Relaxed structures from a DFT study of interstitial H at the P core of the 90° Shockley partial in InP (F-43m)

They can include metastable forms and reference structures, such as a clean host or a free molecule. Learned potentials proposed many of the starting structures, and made any amorphous part.

The defect in the dipole's cell (HIn288P288, charge -1), relaxed in r2SCAN:
577
Lattice="20.4103 -20.5032 0.021 22.9027 20.5032 -0.0398 0 0 16.707" pbc="T T T"
In 23.612 -16.655 0.014
P 23.505 -14.097 0.011
In 18.701 -13.232 0.011
P 11.421 -10.681 0.025
P 18.677 -10.672 0.01
P 25.863 -10.654 0.004
In 21.093 -9.819 0.012
P 21.143 -7.259 0.014
P 28.284 -7.274 0.01
In 30.685 -6.456 0.026
In 8.955 -6.37 0.02
In 16.339 -6.397 0.007
In 23.553 -6.392 0.015
P 30.722 -3.9 0.009
P 8.856 -3.814 0.021
P 16.492 -3.844 0.005
P 23.705 -3.833 0.015
In 3.968 -2.975 0.007
In 18.94 -2.987 0.017
In 26.119 -2.959 0.017
P 19.375 -0.454 0.015
In 1.119 0.432 0.002
In 8.19 0.408 0.042
In 21.785 0.438 0.02
P 22.066 2.989 0.007
P 14.996 3.105 -0.008
In 17.371 3.899 0.007
In 24.483 3.863 0.008
P 17.438 6.44 0.008
P 24.595 6.421 0.003
P 31.88 6.367 0.011
In 34.311 7.232 -0.001
In 19.825 7.288 0
In 27.015 7.268 0.007
P 12.639 9.795 -0.003
P 19.837 9.839 -0.002
P 27.051 9.831 -0.005
In 15.047 10.593 0.007
In 22.232 10.7 -0.01
In 29.47 10.689 0
P 15.02 13.131 0.026
P 22.183 13.257 -0.023
P 29.442 13.251 -0.016
In 24.587 14.111 -0.023
P 3.541 -0.437 0.07
In 31.87 3.787 0.058
In 33.134 -3.2 0.153
In 14.538 0.593 0.209
P 33.758 -0.705 0.505
P 35.801 -0.747 1.328
In 12.052 0.597 1.474
P 12.755 -3.724 1.936
In 12.675 -6.303 2.036
In 40.867 0.485 2.007
P 11.419 3.039 2.022
In 6.752 3.902 2.039
In 9.06 7.289 2.039
P 20.84 16.646 2.042
In 23.226 17.516 2.044
P 22.85 20.065 2.041
P 17.616 -17.484 2.091
In 20.036 -16.639 2.099
P 19.912 -14.086 2.1
P 27.078 -14.055 2.075
In 15.024 -13.277 2.102
In 22.32 -13.232 2.099
P 15.036 -10.694 2.098
P 22.29 -10.676 2.098
P 29.438 -10.674 2.087
In 31.844 -9.884 2.101
In 10.218 -9.775 2.118
In 17.463 -9.826 2.102
In 24.69 -9.808 2.1
P 17.524 -7.258 2.109
P 24.731 -7.254 2.101
P 31.823 -7.348 2.112
P 10.235 -7.185 2.106
In 19.953 -6.402 2.106
In 27.132 -6.398 2.103
P 5.225 -3.813 2.107
P 20.118 -3.842 2.114
P 27.254 -3.843 2.105
In 36.468 -3.197 2.062
In 22.55 -2.962 2.109
In 29.659 -3.005 2.129
In 7.649 -2.913 2.145
In 15.282 -2.932 2.068
P 30.05 -0.466 2.078
P 15.902 -0.444 2.126
P 22.994 -0.424 2.095
In 4.79 0.435 2.136
In 18.273 0.423 2.119
In 25.462 0.437 2.067
P 4.388 2.981 2.077
P 18.502 2.98 2.092
P 25.707 2.993 2.08
In 35.51 3.66 2.069
In 28.16 3.815 2.084
In 13.781 3.942 2.055
In 20.893 3.858 2.096
P 35.515 6.276 2.076
P 20.999 6.416 2.089
P 28.241 6.39 2.082
P 13.836 6.476 2.087
In 30.672 7.244 2.107
In 16.242 7.26 2.096
In 23.4 7.285 2.089
P 16.243 9.804 2.107
P 23.433 9.845 2.08
P 30.703 9.826 2.085
In 18.628 10.67 2.086
In 25.844 10.703 2.08
P 18.579 13.224 2.075
P 25.811 13.265 2.069
In 20.967 14.088 2.065
In 28.229 14.13 2.075
In 34.235 -6.616 2.155
P 33.01 2.871 2.168
P 34.156 -4.108 2.256
P 7.242 -0.374 2.259
H 35.625 0.058 2.489
In 32.432 0.346 2.456
P 12.317 -0.422 3.862
In 11.646 -2.887 4.094
P 39.754 -0.452 4.098
In 1.142 0.443 4.149
P 14.918 2.97 4.127
P 7.872 3.108 4.149
In 10.262 3.944 4.12
In 39.284 3.852 4.145
P 10.254 6.486 4.127
P 24.439 16.653 4.138
In 19.653 17.487 4.139
P 21.227 -17.51 4.187
In 23.629 -16.649 4.19
P 16.273 -14.098 4.19
P 23.512 -14.094 4.187
In 18.696 -13.242 4.189
In 25.907 -13.228 4.181
P 11.423 -10.701 4.195
P 18.679 -10.684 4.186
P 25.871 -10.672 4.185
In 13.83 -9.779 4.178
In 21.095 -9.823 4.187
In 28.268 -9.821 4.181
P 21.154 -7.265 4.188
P 28.288 -7.273 4.19
P 13.862 -7.192 4.157
In 30.69 -6.454 4.206
In 16.312 -6.371 4.191
In 23.562 -6.387 4.19
In 9.032 -6.241 4.194
P 30.741 -3.914 4.221
P 37.694 -3.873 4.175
P 16.433 -3.807 4.198
P 23.726 -3.832 4.192
P 9.068 -3.634 4.202
In 3.941 -2.986 4.184
In 18.902 -2.969 4.188
In 26.143 -2.959 4.209
P 3.544 -0.443 4.177
P 19.357 -0.437 4.243
P 26.573 -0.421 4.202
In 14.713 0.398 4.202
In 21.786 0.437 4.185
P 36.86 2.923 4.163
P 22.082 2.99 4.173
P 29.348 2.978 4.202
In 17.307 3.827 4.17
In 24.501 3.861 4.168
P 17.407 6.385 4.181
P 24.612 6.425 4.167
P 31.872 6.361 4.209
In 34.309 7.208 4.166
In 12.652 7.295 4.174
In 19.799 7.254 4.175
In 27.032 7.284 4.163
P 12.641 9.833 4.176
P 19.824 9.811 4.169
P 27.077 9.855 4.161
In 15.053 10.619 4.205
In 22.219 10.681 4.167
In 29.501 10.733 4.167
P 15.024 13.153 4.237
P 22.172 13.24 4.156
P 29.51 13.315 4.155
In 17.382 14.067 4.164
In 24.574 14.097 4.153
In 33.101 -3.019 4.326
P 33.763 -0.604 4.326
In 29.028 0.425 4.256
In 31.828 3.781 4.269
In 8.365 0.591 4.386
In 37.467 0.492 4.607
In 10.848 0.59 5.66
In 40.917 0.428 6.234
In 25.344 0.46 6.25
P 11.428 3.04 6.183
In 13.819 3.858 6.23
P 13.833 6.414 6.242
In 9.067 7.291 6.226
In 25.842 10.685 6.248
P 18.587 13.211 6.244
P 25.803 13.246 6.238
In 20.971 14.087 6.248
In 28.218 14.106 6.236
P 20.845 16.644 6.237
In 23.233 17.515 6.232
P 22.923 20.072 6.225
P 17.602 -17.526 6.275
In 20.018 -16.656 6.277
P 19.906 -14.098 6.278
P 27.083 -14.057 6.281
In 15.025 -13.265 6.278
In 22.315 -13.239 6.276
P 15.037 -10.688 6.26
P 22.289 -10.679 6.276
P 29.453 -10.666 6.267
In 31.855 -9.851 6.283
In 10.216 -9.777 6.277
In 17.464 -9.831 6.271
In 24.69 -9.802 6.268
P 17.525 -7.269 6.263
P 31.853 -7.313 6.293
P 10.232 -7.187 6.278
P 24.74 -7.245 6.277
In 34.243 -6.488 6.34
In 19.95 -6.41 6.27
In 27.145 -6.384 6.28
In 12.671 -6.306 6.267
P 20.105 -3.855 6.264
P 5.206 -3.843 6.261
P 27.291 -3.828 6.297
P 12.742 -3.722 6.275
In 22.529 -2.977 6.267
In 36.563 -2.994 6.294
In 7.617 -2.922 6.266
In 15.248 -2.917 6.308
In 29.697 -2.944 6.314
P 36.061 -0.517 6.313
P 6.998 -0.433 6.317
P 22.937 -0.437 6.268
P 30.275 -0.438 6.345
In 4.633 0.43 6.299
In 18.116 0.427 6.316
P 4.382 2.988 6.263
P 18.48 2.972 6.261
P 25.677 3.009 6.266
In 35.556 3.705 6.292
In 20.885 3.84 6.256
In 6.755 3.896 6.263
In 28.117 3.87 6.27
P 35.519 6.308 6.255
P 20.997 6.402 6.259
P 28.222 6.43 6.264
In 16.229 7.242 6.27
In 23.401 7.269 6.254
In 30.659 7.26 6.287
P 16.243 9.789 6.287
P 23.431 9.83 6.252
P 30.698 9.838 6.261
In 18.63 10.658 6.256
P 34.229 -3.964 6.407
P 15.654 -0.38 6.425
P 33.069 2.902 6.38
In 32.913 0.319 6.502
P 10.576 -0.437 8.034
In 37.37 0.366 8.246
P 13.891 -7.24 8.331
In 11.273 -2.906 8.265
P 39.784 -0.456 8.334
P 26.474 -0.416 8.346
In 21.758 0.441 8.34
In 28.902 0.451 8.276
P 7.93 2.983 8.329
P 14.998 3.103 8.341
In 39.269 3.846 8.33
In 10.29 3.897 8.282
P 10.251 6.444 8.306
In 34.287 7.227 8.332
In 12.653 7.253 8.327
In 19.83 7.282 8.348
P 12.644 9.794 8.334
P 19.84 9.834 8.346
P 27.048 9.836 8.346
In 22.237 10.691 8.342
P 22.189 13.247 8.335
P 29.441 13.25 8.334
In 17.395 14.018 8.345
In 24.592 14.103 8.331
P 24.468 16.659 8.319
In 19.652 17.494 8.338
P 21.222 -17.518 8.366
In 23.617 -16.651 8.369
P 16.271 -14.097 8.364
P 23.511 -14.093 8.364
In 18.69 -13.239 8.365
In 25.895 -13.194 8.354
P 11.41 -10.686 8.37
P 18.671 -10.679 8.363
P 25.873 -10.646 8.358
In 13.833 -9.812 8.352
In 21.087 -9.823 8.361
In 28.277 -9.81 8.352
P 21.136 -7.265 8.364
P 28.304 -7.26 8.366
In 8.953 -6.369 8.368
In 16.331 -6.403 8.355
In 23.546 -6.396 8.361
In 30.706 -6.435 8.379
P 30.795 -3.884 8.398
P 37.72 -3.948 8.354
P 8.855 -3.813 8.37
P 16.482 -3.849 8.353
P 23.684 -3.839 8.363
In 3.976 -2.979 8.363
In 18.928 -2.992 8.358
In 26.091 -2.958 8.352
P 19.356 -0.458 8.353
P 3.569 -0.439 8.432
In 1.157 0.435 8.386
In 8.188 0.408 8.392
P 36.871 2.912 8.361
P 22.062 2.99 8.352
P 29.303 2.991 8.365
In 31.785 3.771 8.437
In 17.375 3.893 8.354
In 24.479 3.865 8.353
P 17.442 6.435 8.356
P 24.593 6.423 8.352
P 31.857 6.357 8.381
In 27.012 7.275 8.357
In 15.041 10.624 8.371
In 29.47 10.686 8.351
P 15.011 13.167 8.405
In 33.199 -3.103 8.568
In 14.542 0.591 8.557
P 33.82 -0.612 9.085
In 12.054 0.594 9.825
P 35.879 -0.627 10.064
P 12.754 -3.722 10.287
P 17.627 -17.508 10.441
P 19.91 -14.09 10.45
P 27.08 -14.058 10.426
P 15.03 -10.693 10.448
P 22.283 -10.682 10.448
P 29.445 -10.681 10.436
In 31.858 -9.907 10.443
In 24.683 -9.816 10.449
P 31.845 -7.375 10.447
P 24.717 -7.263 10.449
In 27.118 -6.414 10.447
In 12.673 -6.301 10.386
P 27.212 -3.86 10.442
In 36.491 -3.121 10.414
In 22.512 -2.97 10.449
In 29.607 -3.023 10.449
In 15.28 -2.933 10.42
P 29.928 -0.478 10.391
In 25.296 0.464 10.423
In 40.898 0.45 10.416
P 4.392 2.978 10.432
P 11.42 3.037 10.373
P 18.503 2.974 10.443
P 25.669 3.007 10.449
In 35.505 3.714 10.409
In 6.755 3.899 10.392
In 13.783 3.939 10.406
In 20.893 3.852 10.448
P 35.49 6.315 10.416
P 21.001 6.41 10.441
P 13.837 6.472 10.436
In 9.063 7.283 10.389
In 16.245 7.251 10.443
In 23.401 7.281 10.443
P 23.436 9.841 10.436
P 30.699 9.829 10.443
In 18.637 10.652 10.442
In 25.845 10.703 10.435
P 18.596 13.201 10.436
P 25.815 13.264 10.425
In 20.977 14.081 10.426
In 28.232 14.129 10.428
P 20.861 16.635 10.416
In 23.243 17.509 10.409
P 22.883 20.056 10.417
In 20.033 -16.643 10.453
In 15.014 -13.275 10.451
In 22.317 -13.237 10.45
In 10.212 -9.768 10.463
In 17.457 -9.829 10.453
P 17.513 -7.263 10.459
P 10.232 -7.18 10.455
In 34.23 -6.56 10.54
In 19.94 -6.408 10.454
P 5.231 -3.814 10.464
P 20.088 -3.849 10.463
In 7.654 -2.915 10.499
P 15.901 -0.446 10.478
P 22.878 -0.425 10.454
In 4.803 0.435 10.5
In 18.275 0.418 10.47
P 32.994 2.863 10.549
In 28.119 3.854 10.463
P 28.221 6.419 10.452
In 30.661 7.248 10.472
P 16.248 9.794 10.451
P 7.253 -0.376 10.615
P 34.166 -4.031 10.693
In 32.281 0.373 10.867
P 12.32 -0.421 12.216
In 37.076 0.435 12.24
In 11.649 -2.887 12.449
P 39.569 -0.432 12.395
P 21.228 -17.517 12.54
In 23.628 -16.657 12.543
P 16.271 -14.105 12.532
P 23.503 -14.104 12.539
In 18.691 -13.247 12.535
In 25.898 -13.249 12.533
P 11.416 -10.678 12.546
P 18.673 -10.688 12.536
P 25.849 -10.699 12.535
In 28.247 -9.873 12.529
In 13.83 -9.77 12.526
In 21.087 -9.831 12.536
P 21.136 -7.273 12.537
P 28.24 -7.335 12.535
P 13.859 -7.186 12.509
In 30.655 -6.602 12.536
In 16.31 -6.368 12.544
In 23.541 -6.401 12.535
In 9.035 -6.241 12.55
P 30.616 -4.083 12.513
P 37.703 -3.9 12.509
P 23.675 -3.846 12.535
In 3.949 -2.988 12.543
In 18.895 -2.971 12.548
In 26.078 -2.979 12.527
P 3.554 -0.445 12.54
P 26.409 -0.431 12.528
In 1.153 0.438 12.524
In 28.799 0.428 12.455
P 14.917 2.969 12.482
P 22.068 2.991 12.54
P 36.842 2.976 12.469
P 7.872 3.104 12.503
In 17.309 3.819 12.523
In 39.281 3.838 12.473
In 10.263 3.938 12.473
In 24.481 3.87 12.538
P 17.408 6.376 12.53
P 24.604 6.432 12.532
P 10.253 6.479 12.479
In 19.801 7.244 12.531
In 34.295 7.238 12.507
In 12.652 7.282 12.527
In 27.022 7.299 12.534
P 12.64 9.819 12.53
P 19.83 9.8 12.527
P 27.075 9.866 12.523
In 15.055 10.592 12.546
In 22.222 10.676 12.525
In 29.5 10.74 12.524
P 22.18 13.234 12.515
P 29.511 13.32 12.512
In 17.393 14.046 12.514
In 24.58 14.095 12.512
P 24.45 16.65 12.503
In 19.637 17.531 12.471
P 16.428 -3.806 12.554
P 9.072 -3.634 12.558
P 19.332 -0.438 12.612
In 14.717 0.396 12.558
In 21.751 0.441 12.572
P 29.33 2.955 12.552
In 31.829 3.767 12.63
P 31.866 6.352 12.574
P 15.037 13.125 12.575
In 8.37 0.589 12.744
In 32.915 -3.152 12.75
P 32.211 -0.664 13.338
In 10.851 0.588 14.017
P 30.195 -0.634 14.324
P 36.143 -0.499 14.367
In 40.809 0.43 14.5
P 11.428 3.039 14.538
P 17.594 -17.517 14.609
In 20.014 -16.66 14.622
P 19.898 -14.103 14.627
P 27.078 -14.065 14.635
In 15.066 -13.22 14.618
In 22.307 -13.249 14.628
P 15.051 -10.654 14.612
P 22.273 -10.691 14.628
P 29.444 -10.683 14.621
In 31.851 -9.884 14.644
In 10.218 -9.774 14.638
In 17.478 -9.814 14.623
In 24.673 -9.826 14.62
P 17.531 -7.255 14.618
P 24.702 -7.274 14.626
P 10.234 -7.185 14.637
In 19.956 -6.404 14.627
In 27.106 -6.444 14.625
In 12.674 -6.304 14.624
P 27.179 -3.892 14.624
P 5.21 -3.842 14.621
P 20.107 -3.85 14.625
P 12.744 -3.72 14.632
In 29.574 -3.124 14.584
In 36.498 -3.053 14.573
In 22.531 -2.975 14.633
In 7.621 -2.922 14.624
P 22.937 -0.436 14.644
In 25.341 0.464 14.645
P 4.38 2.985 14.619
P 18.475 2.972 14.623
P 25.677 3.01 14.627
In 20.878 3.84 14.624
In 6.755 3.889 14.618
In 13.818 3.857 14.586
In 28.119 3.862 14.614
In 35.621 3.851 14.592
P 13.83 6.413 14.601
P 20.993 6.401 14.622
P 28.225 6.424 14.622
P 35.552 6.41 14.597
In 16.231 7.227 14.619
In 9.063 7.276 14.581
In 23.395 7.272 14.619
In 30.658 7.271 14.64
P 16.249 9.771 14.63
P 23.431 9.832 14.613
P 30.698 9.845 14.616
In 18.632 10.65 14.61
In 25.841 10.69 14.611
P 18.594 13.204 14.596
P 25.805 13.249 14.599
In 20.97 14.1 14.593
In 28.22 14.108 14.594
P 20.832 16.661 14.569
In 23.222 17.527 14.579
P 22.846 20.077 14.554
P 31.837 -7.347 14.65
In 34.239 -6.568 14.668
P 34.195 -4.032 14.726
In 15.251 -2.916 14.668
P 7.002 -0.434 14.676
In 4.637 0.428 14.66
In 18.113 0.427 14.691
P 33.207 2.947 14.711
P 15.652 -0.379 14.787
In 33.83 0.457 14.918
P 10.577 -0.438 16.391
In 37.354 0.47 16.378
In 11.274 -2.906 16.622
P 26.644 -0.429 16.643
P 39.715 -0.444 16.636
In 29.131 0.435 16.605
In 10.289 3.897 16.638
P 21.213 -17.518 16.714
P 16.279 -14.08 16.713
In 25.889 -13.2 16.708
In 13.843 -9.804 16.711
In 28.267 -9.823 16.706
P 13.898 -7.234 16.688
P 37.686 -3.919 16.663
P 7.929 2.983 16.685
P 29.389 2.982 16.669
P 36.875 2.966 16.671
In 39.295 3.868 16.669
P 10.248 6.444 16.665
In 12.649 7.254 16.688
In 17.388 14.029 16.677
P 24.458 16.668 16.666
In 19.629 17.498 16.663
